Relaxed point defects in ScTaO4 (I41md)

Each is one defect in a periodic cell, named by the atoms that it adds and removes. Nearby atoms may have rearranged, and its site needn't be the most stable one. Unless it was free, the lattice is the bulk crystal's, which may come from another functional.

Sc in place of one O atom (O47Sc13Ta12, charge -1), loosely relaxed in r2SCAN:
72
Lattice="6.7284 -6.7284 0 3.3642 -3.3642 9.432 -3.3642 -10.0926 3.144" pbc="T T T"
O 6.819 -8.088 1.521
Sc 3.005 -6.824 1.61
O 0.118 -5.418 1.551
Ta 0.054 -3.387 1.587
O 3.332 -8.824 1.7
O 3.082 -4.684 1.691
O -1.285 -10.062 3.124
O 5.39 -10.122 3.084
O 1.34 -10.048 3.128
O 4.658 -6.593 3.137
O 4.711 -13.515 3.195
Sc -0.038 -13.38 3.189
Ta -3.224 -10.09 3.153
Ta 3.372 -10.107 3.154
Sc 6.832 -6.911 3.241
Sc 0.016 -6.742 3.227
O 1.288 -3.287 3.185
O 2.04 -13.526 3.413
O 2.046 -6.805 3.402
O 3.34 -11.388 4.682
O 3.5 -8.738 4.683
Ta 3.472 -6.724 4.715
O 3.422 -4.703 4.661
Sc 1.787 -15.193 4.8
Ta 3.663 -13.401 4.777
Sc 0.034 -10.084 4.798
Sc 6.655 -10.13 4.808
O 0.005 -12.147 4.853
O 6.637 -8.067 4.928
O -0.041 -8.026 4.903
O -0.048 -5.448 4.864
O 2.035 -13.481 6.187
O 2.067 -6.717 6.195
Ta -0.025 -13.421 6.306
Ta 0.08 -6.724 6.328
O 4.696 -6.684 6.316
O 4.782 -13.383 6.401
O 1.32 -10.079 6.446
Sc 3.399 -10.101 6.359
O 8.018 -10.09 6.39
Sc 3.354 -3.417 6.369
O -1.263 -10.121 6.468
O 5.441 -10.131 6.52
O 6.785 -14.807 7.844
O 6.766 -8.057 7.847
Sc 3.288 -13.5 7.9
O 0.032 -12.111 7.878
O 6.871 -12.121 7.888
Ta 0.05 -10.117 7.888
Ta 6.823 -10.09 7.892
Sc 3.299 -6.706 7.941
O 3.371 -15.556 8.002
O 3.282 -11.408 8.016
O 3.318 -8.789 8.002
O 3.184 -4.679 8.012
O 5.332 -10.149 9.29
Ta 3.37 -16.815 9.447
O 5.381 -16.83 9.394
Ta 3.308 -10.086 9.406
O 4.671 -13.472 9.531
Sc 6.749 -13.51 9.512
O 1.309 -10.074 9.473
O 4.636 -6.692 9.524
O 2.065 -13.479 9.617
O 8.012 -9.963 9.555
O 2.064 -6.783 9.645
O 3.386 -15.463 10.975
Ta 3.435 -13.427 10.969
O 3.433 -11.422 10.967
Sc 6.604 -16.874 11.133
O 0.002 -12.188 11.108
O 6.685 -14.791 11.186

Sc in place of one O atom (O47Sc13Ta12, charge +2, atomic moments summing to 0.8 μB), loosely relaxed in r2SCAN:
72
Lattice="6.7284 -6.7284 0 3.3642 -3.3642 9.432 -3.3642 -10.0926 3.144" pbc="T T T"
O 6.645 -8.095 1.505
O -0.036 -5.41 1.579
Ta -0.056 -3.406 1.569
Sc 3.449 -6.714 1.668
O 3.455 -8.799 1.781
O 3.379 -4.642 1.774
O -1.339 -10.134 3.127
O 1.32 -10.121 3.06
Ta 3.36 -10.142 3.143
Sc 6.8 -6.888 3.136
O 1.308 -3.281 3.101
Ta 3.272 -3.313 3.149
Sc -0.005 -13.439 3.239
O 5.393 -10.135 3.159
Sc -0.028 -6.797 3.193
O 2.051 -6.789 3.212
O 2.062 -13.488 3.275
O 4.646 -13.478 3.372
O 4.699 -6.587 3.435
O 3.329 -15.532 4.7
Ta 3.288 -13.505 4.731
O 3.289 -11.469 4.726
O 3.319 -8.798 4.685
Ta 3.164 -6.843 4.749
O 3.16 -4.686 4.74
Sc 0.033 -10.089 4.757
Sc 6.728 -10.136 4.8
O 6.786 -8.037 4.846
O 0.069 -12.139 4.888
O 0.068 -8.039 4.864
O 0.095 -5.454 4.858
O 4.761 -13.481 6.17
O 4.736 -6.682 6.183
Ta 0.023 -6.741 6.269
O 2.081 -13.619 6.446
O -1.283 -10.079 6.414
Sc 3.361 -10.078 6.354
O 5.413 -10.113 6.419
O 1.305 -10.049 6.446
Ta 6.876 -6.921 6.358
O 2.039 -6.778 6.369
O 7.974 -10.024 6.508
O 0 -12.086 7.836
O 6.596 -12.142 7.839
Ta 0.024 -10.039 7.836
O 6.674 -14.773 7.854
Sc 3.805 -13.24 7.935
Ta 6.637 -10.127 7.908
O 6.551 -8.101 7.937
Sc 3.506 -6.705 7.931
Sc 1.835 -15.12 8.007
O 3.362 -11.34 8.005
O 3.426 -8.777 8.03
O 3.388 -4.63 7.96
O 5.425 -16.831 9.433
O 2.114 -13.597 9.413
O 1.341 -10.054 9.388
O 8.055 -10.112 9.37
Ta 3.349 -3.384 9.418
Sc 6.796 -13.437 9.524
Sc -0.11 -13.302 9.532
Ta 3.36 -10.054 9.452
O 5.382 -10.141 9.498
O 2.102 -6.744 9.528
O 4.741 -13.427 9.695
O 4.676 -6.711 9.657
O 3.24 -11.478 10.94
O 3.357 -15.521 10.953
Ta 3.327 -13.516 11.003
Sc 6.812 -16.804 11.096
O 6.766 -14.767 11.15
O 0.027 -12.131 11.182

Sc in place of one O atom (O47Sc13Ta12, charge +4, atomic moments summing to 0.5 μB), loosely relaxed in r2SCAN:
72
Lattice="6.7284 -6.7284 0 3.3642 -3.3642 9.432 -3.3642 -10.0926 3.144" pbc="T T T"
O 6.652 -8.108 1.494
Ta -0.084 -3.405 1.542
Sc 3.439 -6.705 1.638
O -0.042 -5.401 1.59
O 3.433 -8.801 1.797
O 3.388 -4.629 1.803
Ta 3.352 -10.194 3.118
O -1.336 -10.141 3.114
O 1.316 -10.146 3.063
O 5.38 -10.125 3.148
Sc 6.789 -6.96 3.107
O 1.282 -3.271 3.133
Sc -0.056 -6.788 3.187
O 2.051 -6.772 3.228
Ta 3.18 -3.289 3.158
O 2.066 -13.49 3.288
Sc 0.011 -13.42 3.274
O 4.642 -13.502 3.369
O 4.694 -6.566 3.482
O 3.326 -15.557 4.714
Ta 3.298 -13.524 4.736
O 3.302 -11.477 4.729
O 3.333 -8.813 4.687
Ta 3.151 -6.939 4.712
O 3.245 -4.681 4.746
Sc 0.006 -10.09 4.759
Sc 6.659 -10.134 4.815
O 0.095 -8.047 4.845
O 0.099 -12.141 4.918
O 6.732 -8.003 4.874
O 0.079 -5.454 4.864
O 4.77 -6.592 6.145
O 4.783 -13.498 6.169
Ta 0.039 -6.767 6.245
O 2.074 -6.751 6.328
O -1.31 -10.074 6.438
Sc 3.338 -10.09 6.355
O 1.288 -10.049 6.441
O 2.173 -13.655 6.499
O 5.396 -10.085 6.45
O 7.96 -10.038 6.496
Ta 6.85 -6.971 6.459
O 6.69 -14.776 7.848
O 6.548 -12.165 7.839
O 0.001 -12.091 7.836
Ta 0.027 -10.039 7.84
Sc 3.877 -13.12 7.926
Ta 6.648 -10.202 7.911
Sc 3.521 -6.672 7.918
Sc 1.84 -15.044 7.979
O 3.359 -11.298 8.011
O 3.416 -8.748 8.018
O 6.616 -8.106 7.959
O 3.39 -4.622 7.953
O 5.387 -16.847 9.432
O 2.162 -13.604 9.376
O 1.336 -10.055 9.393
O 8.053 -10.139 9.37
Ta 3.358 -3.374 9.407
Sc 6.799 -13.446 9.521
Sc -0.124 -13.305 9.532
O 5.384 -10.107 9.483
Ta 3.346 -9.997 9.453
O 2.104 -6.731 9.503
O 4.749 -13.458 9.684
O 4.68 -6.712 9.665
O 3.346 -15.536 10.928
O 3.262 -11.476 10.926
Ta 3.342 -13.484 11.003
Sc 6.795 -16.822 11.097
O 6.776 -14.782 11.127
O 0.023 -12.135 11.175

Sc in place of one Ta atom (O48Sc13Ta11, charge -1, atomic moments summing to 0.8 μB), loosely relaxed in r2SCAN:
72
Lattice="6.7284 -6.7284 0 3.3642 -3.3642 9.432 -3.3642 -10.0926 3.144" pbc="T T T"
Sc 6.728 -6.727 0.03
Sc 3.36 -3.363 0.071
Sc 3.359 -6.741 1.625
O -0.003 -5.399 1.557
Ta -0.002 -3.31 1.587
O 3.379 -8.801 1.742
O 6.732 -8.118 1.674
O 3.368 -4.665 1.73
O -1.255 -10.093 3.117
O 1.361 -10.095 3.125
Ta 3.363 -10.128 3.15
O 5.39 -10.138 3.138
O 1.345 -3.399 3.145
Sc -0.01 -6.723 3.203
Sc 6.727 -6.727 3.21
Ta 3.36 -3.373 3.159
O 2.06 -13.461 3.304
O 4.655 -13.462 3.308
O 2.054 -6.742 3.306
O 4.656 -6.733 3.3
Ta 3.352 -13.509 4.73
O 3.356 -11.424 4.701
O 3.377 -8.757 4.698
Ta 3.359 -6.74 4.71
O 3.369 -4.716 4.681
O 3.358 -15.43 4.817
Sc -0.003 -10.097 4.768
Sc 6.702 -10.096 4.794
O -0.006 -12.164 4.876
O -0.011 -8.027 4.874
O 6.73 -8.03 4.886
O 0.01 -5.433 4.874
Ta 6.725 -13.46 6.29
O 2.019 -13.423 6.291
O 4.71 -13.418 6.277
O 2.021 -6.746 6.262
O 4.704 -6.737 6.26
O -1.297 -10.083 6.444
O 1.302 -10.08 6.445
Sc 3.377 -10.103 6.355
O 8.014 -10.091 6.432
Sc 3.364 -3.366 6.385
O 5.422 -10.099 6.45
O 6.721 -14.789 7.84
O -0.008 -12.108 7.826
O 6.734 -12.122 7.835
O 6.721 -8.061 7.839
Sc 3.39 -13.436 7.941
Ta 0.007 -10.098 7.851
Ta 6.755 -10.091 7.884
Sc 3.362 -6.689 7.926
O 3.36 -4.693 7.915
O 3.36 -15.511 8.029
O 3.346 -11.382 8.028
O 3.361 -8.786 8.009
Ta 3.363 -16.812 9.435
O 5.384 -16.809 9.403
O 1.331 -10.07 9.404
Ta 3.364 -10.052 9.433
O 5.365 -10.092 9.41
O 7.982 -10.095 9.408
Sc 6.719 -13.452 9.509
O 2.078 -13.457 9.576
O 4.674 -13.446 9.592
O 2.068 -6.721 9.595
O 4.663 -6.724 9.593
O 3.37 -15.485 10.984
Ta 3.34 -13.441 11.027
O 3.358 -11.426 10.981
Sc 6.725 -16.858 11.067
O 0 -12.127 11.057
O 6.731 -14.759 11.153

Ta in place of one O atom (O47Sc12Ta13, charge +1), loosely relaxed in r2SCAN:
72
Lattice="6.7284 -6.7284 0 3.3642 -3.3642 9.432 -3.3642 -10.0926 3.144" pbc="T T T"
O 6.803 -8.099 1.529
O 0.116 -5.421 1.548
Sc 2.96 -6.849 1.61
Ta 0.025 -3.392 1.564
O 3.356 -8.823 1.708
O 3.085 -4.691 1.7
O 1.352 -10.057 3.131
Ta 3.379 -10.124 3.139
O 5.392 -10.134 3.093
O -1.281 -10.045 3.143
O 4.66 -6.522 3.109
O 4.715 -13.537 3.187
Sc -0.051 -13.392 3.189
Ta -3.219 -10.081 3.168
Sc 6.825 -6.908 3.246
Sc 0.023 -6.738 3.217
O 1.297 -3.298 3.18
Ta 3.301 -3.336 3.171
O 2.032 -13.544 3.449
O 2.045 -6.809 3.408
O 3.327 -11.391 4.696
O 3.513 -8.725 4.663
Ta 3.465 -6.723 4.718
O 3.406 -4.706 4.669
Ta 1.845 -15.214 4.763
Ta 3.711 -13.383 4.767
Sc 0.058 -10.088 4.796
Sc 6.671 -10.12 4.797
O 0.011 -12.165 4.88
O 6.62 -8.064 4.938
O -0.033 -8.021 4.913
O -0.055 -5.446 4.871
O 2.02 -13.549 6.179
O 2.08 -6.711 6.186
Ta 0.089 -6.722 6.318
O 4.696 -6.684 6.306
O 4.782 -13.389 6.407
O 1.321 -10.072 6.45
Sc 3.384 -10.07 6.356
O 8.016 -10.084 6.398
Sc 3.349 -3.409 6.385
O -1.261 -10.109 6.453
O 5.441 -10.119 6.519
O 6.785 -14.8 7.835
O 0.024 -12.126 7.848
Sc 3.299 -13.498 7.922
O 6.878 -12.114 7.885
Ta 0.031 -10.107 7.871
Ta 6.785 -10.085 7.864
O 6.773 -8.055 7.86
Sc 3.313 -6.693 7.939
O 3.368 -15.553 8.014
O 3.271 -11.405 7.994
O 3.322 -8.786 8.012
O 3.176 -4.669 8.033
O 5.329 -10.163 9.292
Ta 3.367 -16.811 9.447
O 5.383 -16.835 9.387
Ta 3.293 -10.097 9.393
O 4.667 -13.463 9.54
Sc 6.74 -13.505 9.499
O 1.3 -10.095 9.466
O 4.635 -6.692 9.535
O 2.069 -13.473 9.628
O 8.017 -9.903 9.59
O 2.057 -6.794 9.637
O 3.402 -15.466 10.986
Ta 3.429 -13.43 10.978
O 3.464 -11.421 10.971
Sc 6.616 -16.886 11.101
O 0.011 -12.188 11.117
O 6.684 -14.801 11.186

Ta in place of one O atom (O47Sc12Ta13, charge +3), loosely relaxed in r2SCAN:
72
Lattice="6.7284 -6.7284 0 3.3642 -3.3642 9.432 -3.3642 -10.0926 3.144" pbc="T T T"
O 6.77 -8.146 1.546
Sc 2.957 -6.834 1.579
O 0.107 -5.448 1.552
Ta -0.037 -3.478 1.564
O 3.37 -8.803 1.695
O 3.172 -4.673 1.71
Ta -3.19 -10.25 3.149
O 5.386 -10.159 3.103
Ta 3.366 -10.086 3.113
O 1.351 -10.027 3.125
O 4.746 -6.447 3.074
Sc -0.117 -13.322 3.171
O -1.277 -10.144 3.156
Sc 0.023 -6.762 3.229
O 1.3 -3.311 3.168
Ta 3.246 -3.258 3.204
O 4.687 -13.466 3.258
Sc 6.863 -6.978 3.256
O 2.019 -13.691 3.439
O 2.075 -6.751 3.396
O 3.536 -8.682 4.632
Ta 1.841 -15.184 4.711
O 3.251 -11.352 4.711
Ta 3.483 -6.675 4.705
O 3.417 -4.67 4.672
Ta 3.725 -13.243 4.846
Sc 0.082 -10.059 4.804
Sc 6.666 -10.126 4.808
O 0.03 -12.147 4.883
O 6.654 -8.075 4.924
O -0.015 -8.01 4.918
O -0.063 -5.448 4.883
O 1.994 -13.591 6.169
O 2.107 -6.727 6.172
Sc 3.384 -9.999 6.347
Ta 0.14 -6.696 6.319
O 4.712 -6.686 6.286
O 4.766 -13.431 6.408
O -1.252 -10.108 6.448
O 8.018 -10.066 6.41
Sc 3.345 -3.359 6.392
O 1.324 -10.051 6.464
O 5.434 -10.111 6.503
O 6.781 -14.786 7.837
O 0.022 -12.11 7.848
Sc 3.263 -13.521 7.948
O 6.866 -12.112 7.865
Ta 6.771 -10.056 7.858
Ta 0.036 -10.047 7.874
O 6.732 -8.04 7.869
Sc 3.345 -6.746 7.926
O 3.378 -15.581 7.979
O 3.262 -11.419 7.959
O 3.313 -8.802 8.035
O 3.172 -4.714 7.989
O 5.314 -10.187 9.288
O 5.393 -16.852 9.403
Ta 3.389 -16.81 9.44
Ta 3.291 -10.159 9.376
O 4.653 -13.461 9.533
Sc 6.723 -13.492 9.488
O 1.294 -10.13 9.474
O 2.058 -13.471 9.644
O 7.996 -9.892 9.575
O 2.046 -6.814 9.614
O 4.625 -6.707 9.554
O 3.423 -15.466 10.97
Ta 3.436 -13.429 10.979
O 3.44 -11.43 10.99
Sc 6.655 -16.898 11.097
O 6.667 -14.798 11.197
O 0.025 -12.217 11.239

Ta in place of one O atom (O47Sc12Ta13, charge +5), loosely relaxed in r2SCAN:
72
Lattice="6.7284 -6.7284 0 3.3642 -3.3642 9.432 -3.3642 -10.0926 3.144" pbc="T T T"
O 6.602 -8.104 1.513
Ta -0.109 -3.402 1.521
Sc 3.45 -6.699 1.635
O -0.053 -5.404 1.573
O 3.459 -8.798 1.819
O 3.405 -4.62 1.851
Ta 3.392 -10.203 3.129
O -1.348 -10.137 3.117
O 1.318 -10.123 3.108
Sc 6.772 -6.912 3.141
O 1.222 -3.255 3.138
Ta 3.076 -3.237 3.136
Sc 0.025 -13.475 3.249
O 5.373 -10.166 3.15
Sc -0.013 -6.792 3.164
O 2.075 -6.793 3.227
O 2.073 -13.503 3.285
O 4.667 -13.504 3.315
O 4.712 -6.483 3.508
O 3.34 -15.558 4.691
Ta 3.378 -13.542 4.674
O 3.295 -11.501 4.729
O 3.379 -8.817 4.703
Ta 3.165 -6.949 4.72
Sc -0.041 -10.077 4.786
Sc 6.609 -10.134 4.833
O 0.126 -8.041 4.842
O 0.128 -5.45 4.833
O 3.232 -4.721 4.763
O 0.076 -12.141 4.9
O 6.712 -8.026 4.886
O 4.841 -13.504 6.086
O 4.745 -6.495 6.134
Ta 0.091 -6.741 6.22
O 2.097 -6.76 6.34
O -1.32 -10.094 6.449
O 1.27 -10.051 6.432
Sc 3.308 -10.123 6.359
O 5.353 -10.121 6.444
Ta 6.84 -6.881 6.376
Sc 3.144 -3.193 6.418
O 7.912 -10.098 6.501
O 2.327 -13.775 6.579
O 6.675 -14.764 7.845
O 6.396 -12.178 7.845
O 0.013 -12.124 7.832
Ta 0.023 -10.007 7.84
Sc 4.166 -13.063 7.915
Ta 6.586 -10.139 7.918
O 6.525 -8.087 7.882
Sc 3.559 -6.686 7.924
O 3.389 -4.626 7.943
Ta 1.832 -14.916 7.994
O 3.329 -11.345 8.021
O 3.409 -8.77 8.016
O 2.182 -13.679 9.35
O 8.027 -10.134 9.344
O 5.384 -16.832 9.408
O 1.318 -10.063 9.389
Ta 3.318 -10.021 9.447
Ta 3.353 -3.4 9.414
Sc 6.823 -13.424 9.534
O 5.37 -10.104 9.511
O 2.111 -6.727 9.465
O 4.782 -13.477 9.745
O 4.683 -6.71 9.692
O 3.257 -11.501 10.922
O 3.359 -15.521 10.978
Sc 6.758 -16.824 11.068
O 6.772 -14.78 11.131
Ta 3.414 -13.499 11.09
O -0.004 -12.139 11.184

Ta in place of one O atom (O47Sc12Ta13, charge +7), loosely relaxed in r2SCAN:
72
Lattice="6.7284 -6.7284 0 3.3642 -3.3642 9.432 -3.3642 -10.0926 3.144" pbc="T T T"
O 6.69 -7.828 1.548
O 3.391 -8.781 1.63
Sc 2.4 -7.097 1.644
O 0.057 -5.407 1.555
Ta 4.837 -5.327 1.571
O 3.102 -4.8 1.644
Ta -0.077 -3.521 1.556
O -1.212 -10.188 3.118
O 1.411 -9.998 3.14
Ta 3.411 -10.007 3.068
O 5.428 -10.021 3.102
O 4.711 -6.511 3.086
O 1.311 -3.23 3.126
Sc -0.122 -13.257 3.168
Sc -0.098 -6.741 3.285
Ta 3.175 -3.201 3.273
O 4.585 -13.543 3.377
Sc 6.849 -7.047 3.409
O 1.967 -6.615 3.507
O 2.091 -13.878 3.574
O 3.505 -8.617 4.596
O 3.484 -4.614 4.646
O 3.345 -11.245 4.737
Ta 3.542 -13.069 4.841
Sc 0.114 -10.056 4.809
Sc 6.692 -10.137 4.828
Ta 3.412 -6.643 4.765
O 0.224 -12.213 4.915
O 6.609 -12.159 4.88
O -0.024 -8.009 4.928
O 6.734 -8.118 5.011
O 2.142 -13.965 6.041
O 2.082 -6.709 6.22
O 4.695 -13.445 6.296
Sc 3.377 -9.853 6.331
O 4.724 -6.754 6.286
Ta 0.088 -6.674 6.306
O -1.262 -10.12 6.437
O 8.051 -10.069 6.438
O 5.44 -10.065 6.48
O 1.326 -10.022 6.48
O 6.745 -14.763 7.83
O 0.069 -12.078 7.803
Ta 6.736 -10.066 7.832
O 3.392 -4.773 7.766
Sc 3.324 -13.594 7.949
O 6.824 -12.098 7.863
O 3.256 -11.445 7.859
Ta 0.002 -9.968 7.861
Sc 3.388 -6.817 7.914
O 3.384 -15.634 8.02
O 6.752 -8.018 7.955
O 3.282 -8.815 8.084
O 5.285 -10.117 9.213
Ta 3.631 -3.733 9.235
Ta 3.227 -10.265 9.296
O 5.413 -16.882 9.424
Ta 3.394 -16.844 9.511
O 4.696 -13.488 9.502
Sc 6.755 -13.499 9.457
Sc 0.018 -13.33 9.478
O 1.279 -10.205 9.495
O 8.153 -9.931 9.565
O 2.075 -6.716 9.576
O 4.622 -6.483 9.616
O 2.127 -13.331 9.669
O 3.498 -15.442 10.982
Ta 3.514 -13.441 10.973
O 3.726 -11.353 11.001
Sc 6.643 -16.921 11.096
O 6.735 -14.806 11.25
O 0.061 -12.269 11.311

Ta in place of one O atom (O47Sc12Ta13, charge -1), loosely relaxed in r2SCAN:
72
Lattice="6.7284 -6.7284 0 3.3642 -3.3642 9.432 -3.3642 -10.0926 3.144" pbc="T T T"
O 0.121 -5.439 1.544
O 0.176 -1.422 1.531
Sc 3.019 -6.845 1.614
Ta 0.045 -3.369 1.579
O 3.381 -8.817 1.718
O 3.104 -4.7 1.706
O 5.391 -10.155 3.091
O 1.348 -10.068 3.13
O -1.29 -10.03 3.147
O 4.712 -13.474 3.179
Sc -0.042 -13.406 3.185
Ta 3.377 -10.15 3.153
Ta -3.27 -10.028 3.237
Sc 6.803 -6.837 3.204
Sc 0.009 -6.743 3.205
O 4.656 -6.512 3.175
Ta 3.332 -3.353 3.179
O 1.313 -3.347 3.189
O 2.025 -13.492 3.415
O 2.037 -6.798 3.391
O 3.369 -11.371 4.703
O 3.482 -8.732 4.668
Ta 3.45 -6.741 4.715
O 3.39 -4.707 4.672
Ta 1.854 -15.204 4.772
Ta 3.641 -13.459 4.753
Sc 0.041 -10.102 4.791
Sc 6.666 -10.122 4.793
O -0.007 -12.165 4.881
O 6.615 -8.068 4.903
O -0.04 -8.03 4.904
O -0.034 -5.448 4.867
O 2.025 -13.502 6.222
O 2.063 -6.717 6.212
Ta 0.067 -6.728 6.31
O 4.695 -6.699 6.295
Ta 6.731 -6.748 6.283
O 4.785 -13.364 6.401
O 1.32 -10.077 6.445
Sc 3.393 -10.078 6.357
O 8.012 -10.094 6.39
Sc 3.352 -3.428 6.428
O -1.264 -10.102 6.453
O 5.436 -10.101 6.5
O 6.775 -14.799 7.842
Sc 3.328 -13.489 7.917
O 0.017 -12.123 7.853
O 6.86 -12.121 7.881
Ta 0.03 -10.118 7.87
Ta 6.8 -10.107 7.87
O 6.757 -8.051 7.852
Sc 3.318 -6.668 7.947
O 3.382 -15.531 8.045
O 3.28 -11.402 8.002
O 3.324 -8.784 8.009
O 3.178 -4.673 8.045
O 5.338 -10.169 9.302
O 5.383 -16.845 9.381
Ta 3.307 -10.078 9.404
Sc 6.744 -13.503 9.513
O 1.306 -10.077 9.455
O 8.002 -9.865 9.496
O 4.648 -6.742 9.523
O 2.068 -13.485 9.609
O 4.674 -13.448 9.564
O 2.062 -6.789 9.646
O 3.385 -15.47 10.979
Ta 3.396 -13.444 10.985
O 3.423 -11.432 10.968
Sc 6.622 -16.904 11.11
O 0.02 -12.171 11.073
O 6.678 -14.798 11.172

Ta in place of one O atom (O47Sc12Ta13, charge +2, atomic moments summing to 0.8 μB), loosely relaxed in r2SCAN:
72
Lattice="6.7284 -6.7284 0 3.3642 -3.3642 9.432 -3.3642 -10.0926 3.144" pbc="T T T"
O 6.796 -8.13 1.534
Sc 2.965 -6.829 1.601
O 0.119 -5.435 1.553
Ta -0.008 -3.441 1.56
O 3.36 -8.808 1.7
O 3.158 -4.678 1.722
Ta 3.37 -10.097 3.121
O 5.389 -10.146 3.097
O 1.35 -10.036 3.126
O 4.684 -6.52 3.101
O 4.703 -13.48 3.217
Sc -0.069 -13.362 3.187
Ta -3.194 -10.175 3.152
O -1.273 -10.095 3.151
Sc 6.84 -6.937 3.24
Sc 0.024 -6.758 3.22
O 1.303 -3.309 3.177
Ta 3.264 -3.284 3.193
O 2.036 -13.618 3.448
O 2.053 -6.779 3.405
Ta 1.875 -15.226 4.747
O 3.271 -11.362 4.705
O 3.519 -8.704 4.651
Ta 3.477 -6.699 4.704
O 3.409 -4.689 4.67
Ta 3.721 -13.287 4.796
Sc 0.073 -10.067 4.802
Sc 6.663 -10.119 4.806
O 0.023 -12.15 4.886
O 6.637 -8.068 4.928
O -0.029 -8.014 4.916
O -0.063 -5.445 4.877
O 2.002 -13.594 6.173
O 2.087 -6.724 6.184
Ta 0.119 -6.703 6.316
O 4.701 -6.69 6.296
O 4.762 -13.412 6.399
O 8.015 -10.073 6.404
Sc 3.383 -10.026 6.353
Sc 3.345 -3.385 6.388
O -1.257 -10.109 6.452
O 1.321 -10.054 6.461
O 5.436 -10.113 6.512
O 6.774 -14.789 7.836
O 0.026 -12.116 7.848
Sc 3.276 -13.512 7.931
O 6.866 -12.113 7.871
Ta 0.031 -10.065 7.874
Ta 6.78 -10.067 7.865
O 6.752 -8.047 7.867
Sc 3.335 -6.722 7.931
O 3.366 -15.568 7.997
O 3.265 -11.413 7.976
O 3.318 -8.794 8.027
O 3.167 -4.697 8.005
O 5.323 -10.175 9.294
Ta 3.376 -16.813 9.439
O 5.385 -16.844 9.396
Ta 3.291 -10.133 9.385
O 4.658 -13.462 9.532
Sc 6.729 -13.491 9.492
O 1.296 -10.108 9.47
O 4.638 -6.707 9.548
O 2.062 -13.477 9.634
O 8.009 -9.903 9.578
O 2.052 -6.807 9.624
O 3.415 -15.47 10.983
Ta 3.432 -13.435 10.975
O 3.445 -11.429 10.979
Sc 6.629 -16.894 11.102
O 6.672 -14.794 11.19
O 0.027 -12.204 11.173

Ta in place of one O atom (O47Sc12Ta13, charge +4, atomic moments summing to 0.8 μB), loosely relaxed in r2SCAN:
72
Lattice="6.7284 -6.7284 0 3.3642 -3.3642 9.432 -3.3642 -10.0926 3.144" pbc="T T T"
Ta 5.137 -5.149 1.54
O 6.74 -8.103 1.555
Sc 2.867 -6.883 1.594
O 0.1 -5.436 1.551
Ta -0.046 -3.479 1.559
O 3.369 -8.807 1.687
O 3.181 -4.675 1.718
O -1.253 -10.163 3.149
Ta 3.376 -10.083 3.108
O 5.392 -10.148 3.103
O 1.366 -10.031 3.13
O 4.727 -6.458 3.052
Sc -0.115 -13.301 3.177
Sc 0.007 -6.753 3.236
O 1.304 -3.294 3.162
Ta 3.231 -3.239 3.22
O 4.671 -13.481 3.271
Sc 6.865 -6.965 3.286
O 2.056 -6.736 3.415
O 2.027 -13.718 3.463
O 3.53 -8.679 4.627
O 3.276 -11.362 4.715
Ta 3.477 -6.671 4.715
O 3.426 -4.664 4.671
Ta 3.703 -13.238 4.842
Sc 0.098 -10.052 4.808
Sc 6.674 -10.118 4.804
O 0.047 -12.144 4.891
O 6.661 -8.074 4.93
O -0.017 -8.004 4.921
O -0.079 -5.438 4.882
O 2.001 -13.654 6.128
O 2.105 -6.715 6.179
Sc 3.378 -9.988 6.345
Ta 0.138 -6.682 6.314
O 4.713 -6.693 6.286
O 4.75 -13.432 6.393
O -1.248 -10.112 6.449
O 8.022 -10.063 6.418
O 5.433 -10.101 6.493
O 1.327 -10.049 6.467
O 6.782 -14.781 7.833
O 0.047 -12.108 7.847
Ta 6.752 -10.053 7.844
Sc 3.247 -13.53 7.941
O 6.86 -12.106 7.864
Ta 0.034 -10.024 7.874
O 6.733 -8.035 7.883
Sc 3.361 -6.771 7.922
O 3.372 -15.583 7.99
O 3.258 -11.423 7.95
O 3.312 -8.806 8.037
O 3.219 -4.718 7.976
O 5.306 -10.176 9.275
O 5.395 -16.86 9.401
Ta 3.277 -10.174 9.37
Ta 3.392 -16.814 9.451
O 4.661 -13.464 9.508
Sc 6.73 -13.493 9.481
Sc -0.015 -13.43 9.529
O 1.29 -10.138 9.482
O 7.982 -9.89 9.606
O 2.053 -6.801 9.602
O 4.628 -6.674 9.565
O 2.066 -13.453 9.659
O 3.445 -15.463 10.971
Ta 3.47 -13.428 10.965
O 3.493 -11.42 10.994
Sc 6.646 -16.901 11.094
O 6.675 -14.801 11.2
O 0.014 -12.226 11.263
Ta 0.221 -13.661 12.55
